Relaxed point defects in AgSiCdLiO4 (I-4)

Each is one defect in a periodic cell, named by the atoms that it adds and removes. Nearby atoms may have rearranged, and its site needn't be the most stable one. Unless it was free, the lattice is the bulk crystal's, which may come from another functional.

Pd in place of one Ag atom (Ag7Cd8Li8O32PdSi8, charge -1), relaxed in r2SCAN+rVV10:
64
Lattice="-9.8174 0 0 0 -9.8174 0 -4.9087 -4.9087 8.0661" pbc="T T T"
Ag -9.814 -4.91 0.032
Pd -9.827 -9.828 0.449
O -8.183 -8.516 0.825
O -1.653 -1.311 0.844
O -3.263 -8.393 0.947
O -1.634 -6.287 0.95
O -6.56 -1.42 0.942
O -6.593 -6.396 0.977
O -8.182 -3.531 0.956
O -3.231 -3.431 0.98
Li -7.385 -9.85 2.023
Li -2.433 -9.782 2.029
Cd -9.877 -7.5 1.982
Cd -4.908 -7.365 1.986
Li -7.41 -4.968 2.008
Li -2.402 -4.857 2.007
Cd -4.917 -2.451 1.982
Cd -9.753 -2.318 1.988
O -5.956 -8.992 3.049
O -8.853 -5.822 3.049
O -3.852 -5.714 3.009
O -5.962 -4.108 3.007
O -10.781 -4.002 3.047
O -3.864 -10.647 3.051
O -8.709 -10.61 3.27
O -10.921 -9.022 3.264
Ag -12.228 -12.253 4.005
Si -4.91 -9.818 4.003
Ag -7.405 -7.388 4.034
Ag -2.479 -7.309 4.013
Si -9.815 -4.91 4.022
Si -4.906 -4.908 3.969
Ag -7.329 -2.509 4.019
Si -9.818 -9.817 4.173
O -5.72 -5.975 4.906
O -4.093 -3.844 4.908
O -5.725 -10.862 4.961
O -4.094 -8.771 4.956
O -10.712 -5.884 4.988
O -8.917 -3.934 4.983
O -10.634 -10.888 5.103
O -9.006 -8.746 5.105
Li -9.775 -12.327 6.044
Li -4.899 -12.279 6.03
Cd -12.299 -9.785 6.043
Cd -7.337 -9.844 6.047
Li -4.915 -7.358 6.028
Li -9.861 -7.312 6.048
Cd -12.393 -4.911 6.119
Cd -7.242 -4.912 6.119
O -6.353 -12.988 7.031
O -13.282 -6.655 7.026
O -11.21 -13.109 7.066
O -13.309 -11.453 7.077
O -6.325 -8.178 7.082
O -8.428 -6.53 7.069
O -8.456 -11.406 7.155
O -11.178 -8.234 7.161
Si -12.277 -12.308 8.014
Ag -9.817 -9.823 8.045
Si -7.364 -7.333 8.019
Ag -9.816 -4.908 8.036
Si -7.365 -12.24 8.054
Si -12.272 -7.397 8.055

Pd in place of one Ag atom (Ag7Cd8Li8O32PdSi8, atomic moments summing to 1 μB), loosely relaxed in r2SCAN+rVV10:
64
Lattice="-9.8174 0 0 0 -9.8174 0 -4.9087 -4.9087 8.0661" pbc="T T T"
Si -2.447 -7.355 0.033
Ag -9.818 -4.909 0.02
Si -7.373 -2.463 0.036
Pd -9.813 -9.826 0.218
O -8.217 -8.452 0.844
O -1.6 -1.371 0.844
O -6.565 -6.355 0.945
O -3.253 -3.466 0.947
O -3.292 -8.397 0.973
O -1.623 -6.306 0.983
O -8.195 -3.514 0.986
O -6.527 -1.423 0.975
Li -7.361 -9.831 2.007
Li -2.451 -9.806 2.003
Cd -9.811 -7.397 2.007
Cd -4.929 -7.362 2.012
Li -7.375 -4.94 2.021
Li -2.436 -4.882 2.02
Cd -4.89 -2.457 2.012
Cd -9.823 -2.421 2.013
O -3.864 -5.732 3.042
O -5.953 -4.089 3.043
O -8.762 -10.637 3.115
O -3.855 -10.636 3.067
O -10.871 -9.001 3.109
O -5.965 -8.998 3.069
O -8.8 -5.769 3.085
O -10.836 -4.052 3.086
Ag -12.266 -12.264 4.031
Si -4.909 -9.817 4.018
Ag -7.371 -7.374 4.048
Ag -2.461 -7.342 4.037
Si -9.817 -4.911 4.044
Si -4.907 -4.91 3.999
Ag -7.353 -2.481 4.037
Si -9.818 -9.818 4.063
O -4.086 -3.86 4.949
O -10.641 -10.867 5.015
O -5.724 -10.875 4.969
O -9 -8.769 5.016
O -4.092 -8.76 4.968
O -5.729 -5.959 4.951
O -10.682 -5.927 4.997
O -8.953 -3.894 4.996
Li -9.793 -12.293 6.039
Cd -12.282 -9.794 6.026
Cd -7.357 -9.845 6.024
Li -9.84 -7.344 6.042
Li -4.904 -12.293 6.055
Li -4.909 -7.346 6.056
Cd -12.343 -4.93 6.081
Cd -7.292 -4.892 6.084
O -11.226 -13.105 7.065
O -13.31 -11.43 7.072
O -8.394 -11.446 7.127
O -11.249 -8.188 7.124
O -6.33 -8.208 7.069
O -8.413 -6.532 7.069
O -6.287 -13.1 7.183
O -13.353 -6.535 7.188
Si -12.274 -12.278 8.009
Ag -9.82 -9.817 8.027
Si -7.362 -7.359 8.01
Ag -9.819 -4.91 8.031

Pd in place of one Ag atom (Ag15Cd16Li16O64PdSi16, charge +1), relaxed in r2SCAN+rVV10:
128
Lattice="0 -9.8174 -8.0661 -9.8174 0 -8.0661 9.8174 0 -8.0661" pbc="T T T"
Li -2.444 -9.811 -22.18
O -1.033 -8.991 -21.118
Si 4.892 -9.81 -20.169
Ag -2.45 -7.366 -20.166
Ag 2.457 -7.36 -20.133
O -4.066 -8.783 -19.217
O 0.831 -8.775 -19.201
O -0.807 -5.955 -19.217
Li -0.001 -7.361 -18.141
O -6.328 -8.225 -17.175
O -1.419 -3.319 -17.18
O -1.428 -8.174 -17.081
O 3.511 -8.182 -17.086
O 1.41 -6.525 -17.09
O -3.534 -6.517 -17.046
Si -2.47 -7.357 -16.117
Si 2.46 -7.35 -16.143
Ag -4.909 -4.91 -16.109
Ag -0.003 -4.891 -16.119
Si 7.387 -7.389 -16.002
Si 2.428 -2.43 -16.004
O -8.322 -8.503 -15.446
O -1.496 -1.316 -15.446
O -3.295 -8.409 -15.172
O 1.641 -8.395 -15.184
O -6.629 -6.436 -15.18
O -1.637 -6.308 -15.175
O 3.295 -6.286 -15.21
O -3.189 -3.383 -15.179
O 6.497 -8.399 -15.085
O 1.594 -3.494 -15.094
Cd -9.747 -7.378 -14.072
Cd -4.931 -7.366 -14.127
Cd 0 -7.363 -14.134
Cd 4.859 -7.344 -14.068
Li -7.366 -4.932 -14.129
Li -2.452 -4.887 -14.128
Li 2.445 -4.92 -14.093
Li 7.371 -4.897 -14.092
Cd -4.887 -2.454 -14.127
Cd 4.956 -2.474 -14.068
Cd -0.071 -2.442 -14.073
Li 2.444 -0.009 -14.114
O -1.044 -8.986 -13.063
O -3.874 -5.729 -13.074
O -5.945 -4.09 -13.073
O -3.838 -0.836 -13.051
O 1.032 -0.829 -13.052
O -5.981 -8.982 -13.05
O 3.864 -9.01 -13.046
O 1.033 -5.753 -13.046
O -8.754 -5.725 -13.039
O 5.958 -5.731 -13.047
O -1.065 -4.093 -13.037
O 3.857 -4.087 -13.048
Ag -2.459 -7.358 -12.137
Ag 2.452 -7.368 -12.098
Si -4.909 -4.909 -12.101
Si -0.01 -4.925 -12.092
Si 4.908 -4.909 -12.098
Ag -2.458 -2.458 -12.067
Ag 2.449 -2.453 -12.098
Si -4.893 -0.009 -12.103
Si -0.001 -0.001 -12.083
O -4.094 -8.754 -11.16
O -5.724 -1.065 -11.16
O 0.827 -8.785 -11.145
O -0.839 -5.978 -11.145
O 4.086 -5.959 -11.147
O -5.728 -5.947 -11.131
O -4.09 -3.872 -11.131
O 0.807 -3.864 -11.15
O 5.729 -3.859 -11.148
O -8.979 -3.841 -11.146
O -0.832 -1.043 -11.133
O 4.065 -1.036 -11.15
Cd -2.441 -9.743 -10.126
Li -4.887 -7.366 -10.07
Li 0.007 -7.371 -10.085
Li 4.92 -7.371 -10.102
Cd 7.344 -4.959 -10.13
Cd -7.36 -4.891 -10.069
Cd -2.459 -4.928 -10.069
Cd 2.471 -4.86 -10.128
Li -4.93 -2.453 -10.07
Li 0.001 -2.458 -10.074
Li 4.897 -2.447 -10.101
Cd -7.379 -0.075 -10.128
Cd -2.457 -0.002 -10.062
Cd 2.455 0 -10.062
O 1.417 -6.499 -9.113
O 6.326 -1.594 -9.107
O -3.382 -6.631 -9.025
O -1.411 -3.294 -9.024
O 3.533 -3.302 -8.979
O -6.437 -3.186 -9.027
O -3.512 -1.637 -9.019
O 1.427 -1.644 -9.014
O -1.315 -8.322 -8.747
O -8.505 -1.496 -8.749
Si 2.427 -7.391 -8.197
Si 7.389 -2.428 -8.196
Ag -4.91 -4.909 -8.075
Ag -0.002 -4.929 -8.052
Si -2.462 -2.469 -8.078
Si 2.468 -2.462 -8.05
Ag -4.93 -0.002 -8.079
Ag -0.001 -0.001 -8.068
Ag 4.927 0 -8.078
O -3.297 -3.532 -7.144
O 1.634 -3.512 -7.11
O -1.642 -1.424 -7.118
O 3.293 -1.411 -7.104
O -1.597 -6.326 -7.024
O -6.5 -1.421 -7.019
Cd -0.002 -2.456 -6.068
Li -2.458 -0.002 -6.055
Li 2.457 0.001 -6.055
O -1.035 -4.065 -4.978
O -3.865 -0.808 -4.981
O 1.042 -0.833 -4.996
Ag 2.458 -2.46 -4.066
Si 0.009 -4.893 -4.027
Ag -2.453 -2.449 -4.03
Si -0.001 0 -4.047
O -0.828 -1.032 -3.077
Li -0.007 -2.446 -2.018
Pd -0.001 0 -0.001
